Relaxed structures from a DFT study of Pt on Si's site in SiGe (F-43m)

They can include metastable forms and reference structures, such as a clean host or a free molecule. Learned potentials proposed many of the starting structures, and made any amorphous part.

A periodic cell (Ge128PtSi127), relaxed in r2SCAN:
256
Lattice="-11.0934 11.0934 11.0934 11.0934 -11.0934 11.0934 11.0934 11.0934 -11.0934" pbc="T T T"
Si 6.943 9.699 -6.943
Si 12.481 9.7 -6.93
Ge 8.331 11.09 -5.561
Ge 8.324 5.542 -5.541
Ge 13.87 5.564 -5.506
Ge 11.094 8.311 -5.545
Si 4.162 4.161 -4.163
Si 6.933 6.933 -4.161
Si 9.705 9.704 -4.163
Si 6.946 12.483 -4.185
Si 9.695 4.171 -4.123
Si 15.257 4.164 -4.136
Si 12.477 6.947 -4.134
Ge 2.773 2.775 -2.775
Ge 8.308 2.776 -2.751
Ge 13.869 2.776 -2.752
Ge 5.543 5.553 -2.772
Ge 11.09 5.558 -2.751
Ge 8.313 8.323 -2.772
Ge 5.562 11.09 -2.813
Ge 11.091 11.093 -2.775
Ge 8.311 13.866 -2.774
Ge 5.542 16.635 -2.779
Si 4.172 12.491 -1.455
Si 4.15 1.388 -1.379
Si 9.699 1.386 -1.373
Si 15.26 1.387 -1.373
Si 1.388 4.166 -1.389
Si 6.92 4.167 -1.375
Si 12.48 4.167 -1.373
Si 4.15 6.945 -1.391
Si 9.699 6.946 -1.375
Si 6.921 9.716 -1.391
Si 9.7 12.478 -1.389
Si 6.913 15.243 -1.383
Si 4.15 18.007 -1.383
Ge 2.703 11.162 -0.135
Ge 8.31 -0.005 0.006
Ge 13.873 -0.007 0.006
Ge 19.424 -0.004 0.006
Ge 0.006 2.778 0.001
Ge 5.535 2.777 0.006
Ge 11.086 2.779 0.006
Ge 16.649 2.778 0.007
Ge 2.767 5.558 -0.001
Ge 8.298 5.568 0.005
Ge 13.871 5.556 0.006
Ge 11.089 8.331 0.006
Ge 0.014 8.351 -0.001
Ge 5.5 8.366 0
Ge 8.308 11.099 -0.001
Ge 5.515 13.852 -0.001
Ge 2.758 16.608 -0.001
Ge 0.005 19.402 -0.001
Si 1.386 1.386 1.387
Si 6.923 1.386 1.387
Si 12.48 1.386 1.387
Si 18.036 1.386 1.387
Si -1.378 4.168 1.386
Si 4.15 4.168 1.388
Si 9.693 4.173 1.387
Si 15.266 4.173 1.387
Si 12.48 6.943 1.387
Si 1.386 6.951 1.387
Si 6.901 6.965 1.385
Si 9.698 9.716 1.388
Si -1.304 9.79 1.405
Si 4.076 9.79 1.369
Pt 1.385 12.483 1.387
Si 6.915 12.48 1.387
Si -1.303 15.169 1.368
Si 4.076 15.169 1.406
Si 1.386 18.009 1.387
Si -1.378 20.791 1.388
Ge 0.006 -0.005 2.773
Ge 5.535 -0.004 2.768
Ge 11.087 -0.007 2.768
Ge 16.649 -0.005 2.767
Ge -2.763 2.777 2.768
Ge 2.766 2.778 2.772
Ge 8.31 2.778 2.767
Ge 13.873 2.779 2.768
Ge 0.005 5.558 2.775
Ge 5.533 5.561 2.771
Ge 11.088 5.556 2.767
Ge 8.305 8.333 2.771
Ge -2.728 8.366 2.774
Ge 2.758 8.351 2.775
Ge 5.515 11.108 2.775
Ge -2.743 13.852 2.775
Ge 8.308 13.861 2.775
Ge 0.014 16.608 2.775
Ge 5.5 16.594 2.774
Ge -2.761 19.399 2.771
Ge 2.767 19.402 2.775
Ge 0.069 11.161 2.91
Ge 2.706 13.797 2.912
Si 6.92 -1.395 4.149
Si 12.48 -1.394 4.147
Si 9.699 1.387 4.147
Si 15.26 1.386 4.147
Si -4.148 4.167 4.149
Si 12.479 4.167 4.147
Si -1.378 1.388 4.153
Si 4.149 1.385 4.153
Si 1.385 4.166 4.163
Si 6.923 4.168 4.151
Si -1.378 6.945 4.165
Si 9.698 6.943 4.151
Si 4.15 6.952 4.157
Si -4.149 9.716 4.165
Si 1.398 9.693 4.23
Si 6.914 9.716 4.157
Si -1.4 12.491 4.229
Si 4.174 12.469 4.231
Si 9.7 12.481 4.163
Si -4.141 15.243 4.157
Si 6.921 15.244 4.165
Si 1.376 15.266 4.23
Si -1.377 18.007 4.157
Si 4.15 18.015 4.165
Ge 5.543 -2.78 5.545
Ge 11.09 -2.785 5.525
Ge 16.646 -2.78 5.533
Ge 2.773 -0.002 5.548
Ge 8.308 -0.003 5.525
Ge 13.869 -0.003 5.526
Ge 0 2.775 5.548
Ge 5.534 2.776 5.531
Ge 11.09 2.776 5.526
Ge 16.651 2.776 5.525
Ge -2.771 5.553 5.545
Ge 2.772 5.555 5.548
Ge 8.313 5.553 5.533
Ge 13.869 5.558 5.525
Ge -5.541 8.323 5.545
Ge 11.09 8.332 5.531
Ge 8.311 11.094 5.548
Ge -5.539 13.866 5.548
Ge -0.004 8.303 5.588
Ge 5.542 8.324 5.553
Ge -2.79 11.09 5.587
Ge 2.785 11.081 5.603
Ge -0.012 13.879 5.602
Ge 5.564 13.87 5.588
Si 9.705 -6.931 6.936
Si 6.933 -4.16 6.935
Si 12.476 -4.174 6.908
Si 4.162 -1.388 6.936
Si 9.695 -1.398 6.897
Si 15.257 -1.391 6.91
Si 1.386 1.386 6.934
Si 6.918 1.383 6.907
Si 12.479 1.386 6.903
Si -1.39 4.161 6.936
Si 4.16 4.162 6.931
Si 9.702 4.164 6.91
Si 15.264 4.171 6.897
Si -4.16 6.933 6.935
Si 6.933 6.933 6.932
Si 12.483 6.948 6.907
Si -6.933 9.704 6.936
Si 9.704 9.705 6.931
Si 1.389 6.919 6.96
Si -1.391 9.702 6.957
Si 4.171 9.695 6.97
Si -4.174 12.483 6.959
Si 1.386 12.48 6.964
Si 6.947 12.477 6.96
Ge 8.332 -8.317 8.336
Ge 5.553 -5.541 8.334
Ge 11.094 -5.539 8.319
Ge 2.776 -2.761 8.335
Ge 8.324 -2.769 8.315
Ge 13.869 -2.79 8.28
Ge 5.555 0.001 8.319
Ge 11.08 -0.012 8.265
Ge 2.775 2.773 8.319
Ge 8.301 2.777 8.279
Ge 13.878 2.785 8.265
Ge -0.004 5.534 8.335
Ge 5.552 5.543 8.322
Ge 11.089 5.564 8.279
Ge -2.78 8.314 8.334
Ge 2.776 8.308 8.343
Ge 8.323 8.314 8.322
Ge 13.865 8.311 8.319
Ge -5.559 11.09 8.335
Ge -0.003 11.09 8.341
Ge 5.558 11.09 8.343
Ge 11.093 11.091 8.319
Si 12.468 -1.4 9.638
Si 9.692 1.376 9.636
Si 12.49 4.174 9.636
Si 9.716 -9.708 9.714
Si 6.943 -6.926 9.717
Si 4.167 -4.15 9.717
Si 9.716 -4.141 9.71
Si 1.385 -1.377 9.714
Si 6.952 -1.377 9.71
Si 4.166 1.388 9.704
Si 1.388 4.15 9.714
Si 6.944 4.15 9.702
Si -1.395 6.923 9.716
Si 4.167 6.921 9.718
Si 9.716 6.922 9.702
Si -4.171 9.699 9.716
Si 1.385 9.7 9.72
Si 6.945 9.699 9.718
Si 12.478 9.7 9.704
Ge 11.16 2.705 10.953
Ge 8.333 -5.532 11.096
Ge 5.561 -2.76 11.096
Ge 2.777 0.007 11.095
Ge 8.351 0.015 11.092
Ge -0.005 2.766 11.095
Ge 5.557 2.768 11.092
Ge -2.788 5.533 11.096
Ge 2.777 5.535 11.099
Ge 8.366 5.5 11.093
Ge -5.56 8.305 11.096
Ge -0.005 8.31 11.1
Ge 5.567 8.299 11.098
Ge -8.327 11.089 11.095
Si 6.964 -4.129 12.482
Si 4.168 -1.377 12.479
Si 1.386 1.387 12.48
Si 6.95 1.386 12.48
Si -1.396 4.15 12.479
Si 4.168 4.15 12.481
Si -4.192 6.902 12.482
Si 1.386 6.923 12.48
Si 6.964 6.902 12.478
Si -6.943 9.698 12.479
Si -1.4 9.693 12.48
Si 4.173 9.693 12.48
Ge 5.567 -5.526 13.862
Ge 2.777 -2.762 13.861
Ge -0.005 0.007 13.866
Ge 5.557 0.005 13.868
Ge 2.777 2.767 13.866
Ge -0.004 5.535 13.861
Ge 5.561 5.533 13.865
Ge -2.795 8.299 13.862
Ge 2.778 8.31 13.861
Si 4.167 -4.148 15.242
Si 1.388 -1.377 15.246
Si 1.385 4.15 15.246
Si -1.395 6.921 15.242
Si 4.167 6.923 15.244
Si 4.166 1.385 15.256
Ge 2.775 0 16.642
Ge -0.003 2.773 16.642
Ge -2.78 5.543 16.639
Ge 2.776 5.535 16.625
Si 1.386 1.386 18.027
